Relaxed structures: I4/mmm In(110) on Pnma Co2Si(100)

9 cells of In(110) on 4 of Co2Si(100), with [1-1-1] along [021]; the film is strained by +3.4% and −0.5% in the plane and −2.5% along its normal. The learned potential PET-MAD placed the film on the substrate, for up to three pairs of terminations. DFT then relaxed up to 6 Å on each side of the interface, with the rest of the substrate held and the rest of the film rigid, and the same atoms of each slab alone.

The interface (Co80In45Si40), relaxed in r2SCAN+rVV10:
165
Lattice="7.3186 6.9824 0 -7.3186 6.9824 0 0 0 35.84" pbc="T T F"
Co -6.405 7.46 7.03
Co -2.746 7.46 7.03
Co 0.914 7.46 7.03
Co 4.573 7.46 7.03
Si -2.743 2.716 7.157
Si 0.916 2.716 7.157
Si -2.743 9.698 7.157
Si 0.916 9.698 7.157
Si -4.576 6.288 7.618
Si -0.916 6.288 7.618
Si 2.743 6.288 7.618
Si 6.402 6.288 7.618
Co -0.913 3.939 7.766
Co 2.746 3.938 7.766
Co -0.913 10.921 7.766
Co 2.746 10.921 7.766
Co -0.915 1.61 8.267
Co -4.575 8.593 8.267
Co -0.916 8.593 8.267
Co 2.744 8.593 8.267
Co -2.745 5.402 8.613
Co 0.914 5.402 8.613
Co 4.573 5.402 8.613
Co 0.914 12.384 8.613
Co -2.745 3.042 9.38
Co 0.914 3.042 9.38
Si -6.403 7.686 9.372
Si -2.744 7.686 9.372
Si 0.915 7.686 9.372
Si 4.574 7.686 9.372
Co -2.745 10.024 9.38
Co 0.914 10.024 9.38
Si -0.914 4.23 9.979
Si 2.745 4.23 9.979
Co -4.575 6.541 10.017
Co -0.916 6.541 10.017
Co 2.743 6.541 10.017
Co 6.402 6.541 10.017
Si -0.914 11.212 9.979
Si 2.745 11.212 9.979
Co -0.915 1.945 10.689
Co -4.574 8.927 10.689
Co -0.915 8.927 10.689
Co 2.745 8.927 10.689
Co -2.745 5.035 11.049
Co 0.915 5.035 11.049
Co 4.574 5.035 11.049
Co 0.915 12.017 11.049
Co -6.404 7.429 11.668
Co -2.745 7.429 11.668
Co 0.914 7.428 11.668
Co 4.573 7.429 11.668
Si -2.744 2.755 11.818
Si 0.916 2.755 11.818
Si -2.744 9.737 11.818
Si 0.916 9.737 11.818
Si -4.574 6.244 12.299
Si -0.915 6.244 12.299
Si 2.744 6.244 12.299
Si 6.404 6.244 12.299
Co -0.915 3.944 12.426
Co 2.744 3.944 12.426
Co -0.915 10.926 12.426
Co 2.744 10.926 12.426
Co -0.915 1.499 13.062
Co -4.586 8.49 13.069
Co -0.914 8.495 13.056
Co 2.756 8.49 13.07
Co -2.754 5.455 13.447
Co 0.925 5.455 13.447
Co 4.581 5.465 13.466
Co 0.908 12.447 13.466
Co -2.746 3.036 14.074
Co 0.918 3.036 14.075
Co -2.746 10.022 14.078
Co 0.916 10.022 14.078
Si -2.758 7.724 14.208
Si 0.929 7.726 14.21
Si -6.412 7.732 14.266
Si 4.583 7.733 14.267
Si -0.914 4.226 14.666
Si 2.753 4.221 14.701
Si -0.916 11.207 14.715
Si 2.736 11.202 14.699
Co -4.587 6.525 14.841
Co -0.914 6.531 14.778
Co 2.757 6.528 14.839
Co 6.404 6.532 14.869
Co -0.914 1.971 15.444
Co -0.912 8.953 15.438
Co -4.596 8.945 15.476
Co 2.766 8.948 15.479
Co -2.758 5.047 15.808
Co 0.932 5.048 15.81
Co 4.59 5.039 15.855
Co 0.897 12.017 15.854
Co -2.755 7.415 16.441
Co 0.924 7.421 16.445
Co -6.397 7.414 16.54
Co 4.57 7.42 16.539
Si -2.743 9.698 16.614
Si 0.911 9.702 16.634
Si -2.768 2.722 16.8
Si 0.943 2.722 16.794
Co -0.913 3.97 16.969
Si -0.913 6.268 17.045
Co 2.758 3.962 17.093
Co 2.737 10.946 17.084
Si 6.404 6.226 17.193
Si -4.546 6.255 17.165
Si 2.716 6.257 17.159
Co -0.921 10.899 17.175
Co -0.91 1.645 17.765
Co -0.922 8.474 17.775
Co -4.507 8.544 17.89
Co 2.682 8.547 17.894
Co -2.655 5.368 18.191
Co 0.83 5.362 18.193
Co 4.54 5.316 18.257
Co 0.948 12.26 18.253
In -6.527 7.696 19.368
In 4.712 7.731 19.383
In -2.526 9.745 19.359
In 0.681 9.697 19.39
In -0.931 3.632 19.551
In 2.1 3.697 19.646
In 3.342 10.725 19.644
In -0.89 6.795 19.87
In -3.81 6.826 20.018
In 2.038 6.775 20.02
In -0.913 12.196 20.157
In -4.945 8.799 21.91
In 3.095 8.817 21.903
In 3.908 4.952 21.968
In 6.408 7.806 21.984
In -0.939 9.228 22.039
In 1.576 11.954 21.971
In -0.933 4.915 22.267
In -0.934 2.584 24.371
In -3.374 4.911 24.371
In 1.505 4.911 24.371
In -5.813 7.239 24.371
In -0.934 7.239 24.371
In 3.945 7.239 24.371
In -3.374 9.566 24.371
In 1.505 9.566 24.371
In -0.934 11.894 24.371
In 1.505 2.578 26.647
In -0.934 4.905 26.647
In 3.945 4.905 26.647
In -3.374 7.233 26.647
In 1.505 7.233 26.647
In 6.384 7.233 26.647
In -0.934 9.56 26.647
In 3.945 9.56 26.647
In 1.505 11.888 26.647
In -0.935 2.582 28.948
In -3.374 4.909 28.948
In 1.504 4.909 28.948
In -5.814 7.237 28.948
In -0.935 7.237 28.948
In 3.944 7.237 28.948
In -3.374 9.564 28.948
In 1.504 9.564 28.948
In -0.935 11.891 28.948

The strained slab of I4/mmm In(110) alone (In45), relaxed in r2SCAN+rVV10:
45
Lattice="7.3186 6.9824 0 -7.3186 6.9824 0 0 0 22.4" pbc="T T F"
In -0.924 2.564 6.386
In -3.363 4.891 6.386
In 1.516 4.891 6.386
In -5.803 7.219 6.386
In -0.924 7.219 6.386
In 3.955 7.219 6.386
In -3.363 9.546 6.386
In 1.516 9.546 6.386
In -0.924 11.873 6.386
In 1.517 2.564 8.823
In -0.923 4.891 8.823
In 3.956 4.891 8.823
In -3.362 7.218 8.823
In 1.517 7.218 8.823
In 6.396 7.218 8.823
In -0.923 9.546 8.823
In 3.956 9.546 8.823
In 1.517 11.873 8.823
In -0.921 2.563 11.2
In -3.361 4.89 11.2
In 1.518 4.89 11.2
In -5.8 7.218 11.2
In -0.921 7.218 11.2
In 3.958 7.218 11.2
In -3.361 9.545 11.2
In 1.518 9.545 11.2
In -0.921 11.873 11.2
In 1.518 2.557 13.476
In -0.921 4.884 13.476
In 3.958 4.884 13.476
In -3.361 7.212 13.476
In 1.518 7.212 13.476
In 6.397 7.212 13.476
In -0.921 9.539 13.476
In 3.958 9.539 13.476
In 1.518 11.867 13.476
In -0.922 2.561 15.777
In -3.361 4.888 15.777
In 1.517 4.888 15.777
In -5.801 7.216 15.777
In -0.922 7.216 15.777
In 3.957 7.216 15.777
In -3.361 9.543 15.777
In 1.517 9.543 15.777
In -0.922 11.87 15.777

The interface (Co80In45Si40), relaxed in r2SCAN+rVV10:
165
Lattice="7.3186 6.9824 0 -7.3186 6.9824 0 0 0 35.84" pbc="T T F"
Co -2.742 5.004 6.901
Co 0.917 5.004 6.901
Co 4.577 5.004 6.901
Co 0.917 11.986 6.901
Si -2.744 2.738 7.479
Si 0.915 2.738 7.479
Co -6.402 7.441 7.473
Co -2.743 7.441 7.473
Co 0.916 7.441 7.473
Co 4.575 7.441 7.473
Si -2.744 9.72 7.479
Si 0.916 9.72 7.479
Si -4.572 6.22 7.814
Si -0.913 6.22 7.814
Si 2.746 6.22 7.814
Si 6.405 6.22 7.814
Co -0.914 3.953 8.166
Co 2.745 3.953 8.166
Co -0.914 10.935 8.166
Co 2.745 10.935 8.166
Co -0.914 1.607 8.648
Co -4.573 8.589 8.648
Co -0.914 8.589 8.648
Co 2.745 8.589 8.648
Co -2.744 5.461 9.112
Co 0.916 5.461 9.112
Co 4.575 5.461 9.112
Co 0.915 12.443 9.112
Co -2.745 3.063 9.767
Co 0.914 3.063 9.767
Si -6.402 7.739 9.825
Si -2.743 7.739 9.825
Si 0.916 7.739 9.825
Si 4.575 7.739 9.825
Co -2.745 10.045 9.767
Co 0.914 10.045 9.767
Si -0.914 4.227 10.403
Si 2.745 4.227 10.403
Co -4.574 6.537 10.433
Co -0.915 6.537 10.433
Co 2.744 6.537 10.433
Co 6.404 6.537 10.433
Si -0.914 11.209 10.403
Si 2.745 11.209 10.403
Co -0.915 1.944 11.091
Co -4.575 8.927 11.091
Co -0.915 8.927 11.091
Co 2.744 8.927 11.091
Co -2.744 5.034 11.486
Co 0.915 5.034 11.486
Co 4.574 5.034 11.486
Co 0.915 12.017 11.486
Co -6.404 7.435 12.099
Co -2.744 7.435 12.099
Co 0.915 7.435 12.099
Co 4.574 7.435 12.099
Si -2.744 2.753 12.226
Si 0.915 2.753 12.226
Si -2.744 9.735 12.226
Si 0.915 9.735 12.226
Si -4.574 6.244 12.718
Si -0.915 6.244 12.718
Si 2.744 6.244 12.718
Si 6.404 6.244 12.718
Co -0.918 3.948 12.864
Co 2.744 3.947 12.869
Co -0.915 10.93 12.869
Co 2.748 10.931 12.864
Co -0.912 1.528 13.461
Co -4.576 8.515 13.477
Co -0.914 8.516 13.476
Co 2.742 8.511 13.459
Co 0.914 5.445 13.878
Co 4.574 5.432 13.883
Co -2.745 5.455 13.877
Co 0.915 12.428 13.878
Co -2.744 3.044 14.498
Co 0.917 3.043 14.5
Co -2.745 10.014 14.512
Co 0.911 10.026 14.498
Si -6.41 7.729 14.593
Si -2.745 7.728 14.598
Si 0.92 7.729 14.59
Si 4.574 7.718 14.562
Si -0.906 4.229 15.151
Si 2.747 4.202 15.176
Co -4.586 6.545 15.208
Co -0.903 6.546 15.206
Co 2.746 6.514 15.197
Co 6.402 6.514 15.199
Si -0.918 11.184 15.176
Si 2.735 11.212 15.152
Co -0.896 1.952 15.845
Co 2.724 8.938 15.84
Co -4.583 8.965 15.902
Co -0.905 8.965 15.902
Co 0.936 5.035 16.295
Co 4.572 4.988 16.322
Co -2.745 5.075 16.259
Co 0.895 12.014 16.296
Co -6.439 7.414 16.819
Co -2.745 7.403 16.805
Co 0.948 7.419 16.814
Co 4.573 7.363 16.756
Si -2.746 2.706 16.931
Si 0.888 2.665 17.214
Si -2.746 9.648 17.243
Si 0.943 9.655 17.218
Si 2.731 6.176 17.447
Si 6.414 6.174 17.449
Si -4.587 6.172 17.456
Si -0.904 6.173 17.452
Co -0.936 3.906 17.554
Co 2.769 10.892 17.566
Co -0.885 10.872 17.749
Co 2.709 3.892 17.754
Co -1.105 1.439 18.209
Co -4.589 8.347 18.218
Co -0.895 8.348 18.216
Co 2.924 8.425 18.195
In 4.573 4.928 19.231
In -2.721 3.694 19.457
In 0.456 4.483 19.58
In -2.737 7.264 19.679
In -6.582 7.447 19.653
In 1.102 7.474 19.668
In 1.466 11.43 19.661
In 4.531 7.768 20.207
In 2.677 2.797 20.337
In -0.832 9.812 20.314
In 2.736 5.614 21.844
In -0.939 12.686 21.82
In -0.562 2.586 21.953
In -2.744 5.185 21.959
In 2.356 9.542 22.051
In -5.139 7.127 22.265
In -0.318 7.117 22.266
In -2.707 9.547 22.487
In 2.203 2.482 24.479
In -0.237 4.809 24.479
In 4.642 4.809 24.479
In -2.677 7.137 24.479
In 2.203 7.136 24.479
In 7.081 7.136 24.479
In -0.237 9.464 24.479
In 4.642 9.464 24.479
In 2.203 11.791 24.479
In -0.237 2.476 26.755
In -2.677 4.803 26.755
In 2.202 4.803 26.755
In -5.116 7.131 26.755
In -0.237 7.13 26.755
In 4.642 7.13 26.755
In -2.677 9.458 26.755
In 2.202 9.458 26.755
In -0.237 11.786 26.755
In 2.202 2.479 29.056
In -0.238 4.807 29.056
In 4.641 4.807 29.056
In -2.677 7.134 29.056
In 2.202 7.134 29.056
In 7.081 7.134 29.056
In -0.238 9.462 29.056
In 4.641 9.462 29.056
In 2.202 11.789 29.056

The interface (Co80In45Si40), relaxed in r2SCAN+rVV10:
165
Lattice="7.3186 6.9824 0 -7.3186 6.9824 0 0 0 35.84" pbc="T T F"
Co -0.908 1.783 6.923
Co -4.568 8.766 6.923
Co -0.908 8.765 6.923
Co 2.751 8.766 6.923
Co -2.738 5.115 7.244
Co 0.921 5.115 7.244
Co 4.58 5.115 7.244
Co 0.921 12.098 7.244
Si -2.74 2.857 7.777
Si 0.919 2.857 7.777
Si -2.74 9.839 7.777
Si 0.919 9.839 7.777
Co -6.402 7.501 7.996
Co -2.743 7.501 7.996
Co 0.916 7.501 7.996
Co 4.576 7.501 7.996
Si -4.572 6.232 8.116
Si -0.913 6.232 8.116
Si 2.746 6.232 8.116
Si 6.406 6.232 8.116
Co -0.912 3.977 8.535
Co 2.748 3.977 8.535
Co -0.912 10.959 8.535
Co 2.748 10.959 8.535
Co -0.913 1.551 9.203
Co -4.573 8.533 9.203
Co -0.913 8.533 9.203
Co 2.746 8.533 9.203
Co -2.747 5.492 9.527
Co 0.912 5.492 9.527
Co 4.571 5.492 9.527
Co 0.912 12.474 9.527
Co -2.745 3.064 10.139
Co 0.914 3.064 10.139
Co -2.745 10.046 10.139
Co 0.914 10.046 10.139
Si -6.403 7.742 10.34
Si -2.744 7.742 10.34
Si 0.916 7.742 10.34
Si 4.575 7.742 10.34
Si -0.915 4.223 10.799
Si 2.745 4.223 10.799
Si -0.915 11.206 10.799
Si 2.745 11.206 10.799
Co -4.575 6.527 10.905
Co -0.916 6.527 10.905
Co 2.743 6.527 10.905
Co 6.402 6.527 10.905
Co -0.916 1.975 11.563
Co -4.575 8.957 11.563
Co -0.916 8.957 11.563
Co 2.744 8.957 11.563
Co -2.746 5.023 11.919
Co 0.913 5.023 11.919
Co 4.572 5.023 11.919
Co 0.913 12.005 11.919
Co -6.404 7.435 12.561
Co -2.744 7.435 12.561
Co 0.915 7.435 12.561
Co 4.574 7.435 12.561
Si -2.744 2.753 12.688
Si 0.915 2.753 12.688
Si -2.744 9.735 12.688
Si 0.915 9.735 12.688
Si -4.576 6.249 13.165
Si -0.915 6.242 13.162
Si 2.744 6.242 13.162
Si 6.405 6.248 13.165
Co -0.916 3.946 13.321
Co 2.744 3.946 13.321
Co -0.915 10.934 13.315
Co 2.744 10.934 13.315
Co -0.915 8.501 13.937
Co 2.745 8.501 13.937
Co -0.903 1.516 13.953
Co -4.586 8.498 13.953
Co -2.749 5.471 14.32
Co 0.914 5.462 14.32
Co 4.578 5.471 14.32
Co 0.915 12.467 14.324
Co 0.915 10.036 14.946
Co 0.915 3.042 14.974
Co -2.745 3.051 14.951
Co -2.744 10.034 14.951
Si -2.746 7.737 15.108
Si 0.914 7.732 15.099
Si 4.575 7.737 15.108
Si -6.404 7.737 15.184
Si -0.916 4.216 15.6
Si 2.745 4.216 15.599
Si -0.912 11.215 15.589
Si 2.741 11.216 15.589
Co -4.572 6.542 15.688
Co -0.915 6.528 15.662
Co 2.744 6.529 15.662
Co 6.401 6.542 15.688
Co -0.912 8.931 16.337
Co 2.741 8.931 16.338
Co -0.911 1.951 16.374
Co -4.578 8.933 16.374
Co 0.915 5.04 16.736
Co -2.745 5.063 16.732
Co 4.574 5.063 16.731
Co 0.915 12.045 16.727
Si -2.759 2.814 17.305
Si -2.73 9.796 17.305
Si 0.915 9.769 17.308
Si 0.915 2.766 17.409
Co -2.73 7.396 17.392
Co 0.915 7.395 17.38
Co 4.56 7.396 17.391
Co -6.404 7.391 17.541
Si -4.571 6.09 17.884
Si -0.906 6.072 17.856
Si 2.735 6.072 17.855
Si -0.917 13.072 17.884
Co -0.922 3.872 18.098
Co 2.752 3.872 18.098
Co -0.91 10.844 18.066
Co 2.739 10.844 18.067
In -1.213 1.57 19.242
In -0.936 8.405 19.197
In 2.768 8.406 19.197
In -4.273 8.552 19.245
In -2.828 4.513 19.809
In 4.657 4.518 19.809
In 0.919 4.418 19.854
In 0.916 11.003 19.87
In -6.403 7.093 20.457
In 0.931 7.398 21.522
In -3.553 7.036 21.844
In 5.36 7.045 21.834
In -1.127 5.039 22.143
In -1.47 9.507 22.082
In 3.294 9.526 22.093
In 2.971 5 22.171
In 0.884 2.479 22.319
In 0.886 11.947 22.52
In -1.556 2.581 24.462
In -3.995 4.909 24.462
In 0.884 4.909 24.462
In -6.435 7.236 24.462
In -1.556 7.236 24.462
In 3.323 7.236 24.462
In -3.995 9.564 24.462
In 0.884 9.564 24.462
In -1.556 11.891 24.462
In 0.883 2.575 26.738
In -1.556 4.903 26.738
In 3.323 4.903 26.738
In -3.995 7.23 26.738
In 0.883 7.23 26.738
In 5.762 7.23 26.738
In -1.556 9.558 26.738
In 3.323 9.558 26.738
In 0.883 11.885 26.738
In -1.557 2.579 29.038
In -3.996 4.907 29.038
In 0.883 4.907 29.038
In -6.436 7.234 29.038
In -1.557 7.234 29.038
In 3.322 7.234 29.038
In -3.996 9.561 29.038
In 0.883 9.561 29.038
In -1.557 11.889 29.038
